Mg4TaNbN6 (C2)

Mg4TaNbN6 was derived from Mg2TaN3 (C2/m; itself a constructed crystal) by replacing 50% of the Ta by Nb in an ordered pattern.

Structure relaxed by r2SCAN in our DFT code. Also run on that structure: the hybrid HSE06 (our DFT code). Relaxed separately: PBEsol (our DFT code).

Computing times, on virtual CPUs of a shared AMD EPYC server
Method | k-points | One run
r2SCAN (our DFT code) | 6×6×5 | 59 s on 1 CPU
PBEsol (our DFT code) | 6×6×5 | 37 s on 1 CPU
r2SCAN+D3(BJ)-ATM (our DFT code) | 6×6×5 | 35 s on 1 CPU
TASK (GPAW) | 6×6×5 | not given
DD-r2SCANH (VASP) | 3×3×3 | not given
HSE06 (our DFT code) | 3×3×3 | 48 s on 1 CPU
One run is the wall time to compute the 12-atom cell from scratch, at fixed geometry with those k-points, plus any analysis of its bands, orbitals and charges, which differs between methods. One run of DD-r2SCANH (VASP) leaves out the run for its permittivity.

A static permittivity above about 25 can be sensitive to the pseudopotential for Ta. Programs then differ by 10 to 40%, and two that agree can share an error.

The crystal is monoclinic (C2). Its primitive cell in extended XYZ format, in Å:
12
Lattice="2.6764 -4.6285 0.0008 2.6764 4.6285 0.0008 -1.8004 0 5.037" pbc="T T T"
N -0.09 -0.01 3.72
N 3.642 -0.01 1.319
N 0.851 1.611 1.344
N 2.708 -1.611 3.693
N 2.701 1.611 3.694
N 0.844 -1.611 1.345
Mg 2.676 -4.623 0.001
Mg 1.776 0.005 2.519
Mg 2.676 -1.514 0.001
Mg 2.676 1.503 0.001
Nb 1.776 -3.062 2.519
Ta 1.776 3.082 2.519

Property | r2SCAN | HSE06 | PBEsol
Band gap (eV) | 1.34 | 1.94 | 0.94
Formation energy (eV/atom) | −1.273 | n/a | −1.165
Volume per atom (Å³) | 10.40 | n/a | 10.33
Mean static permittivity | n/a | n/a | 75.0
Bulk modulus (GPa) | n/a | n/a | 192
Harmonic-mean electron mass (m_e) | 0.427 | n/a | 0.393

In r2SCAN the gap is indirect; the valence edge is mainly N p; the conduction edge is mainly Nb d and Ta d.

At 0 K, r2SCAN finds it unstable, with imaginary vibration at the zone centre (down to 42i cm⁻¹), though PBEsol finds no imaginary vibration at the zone centre.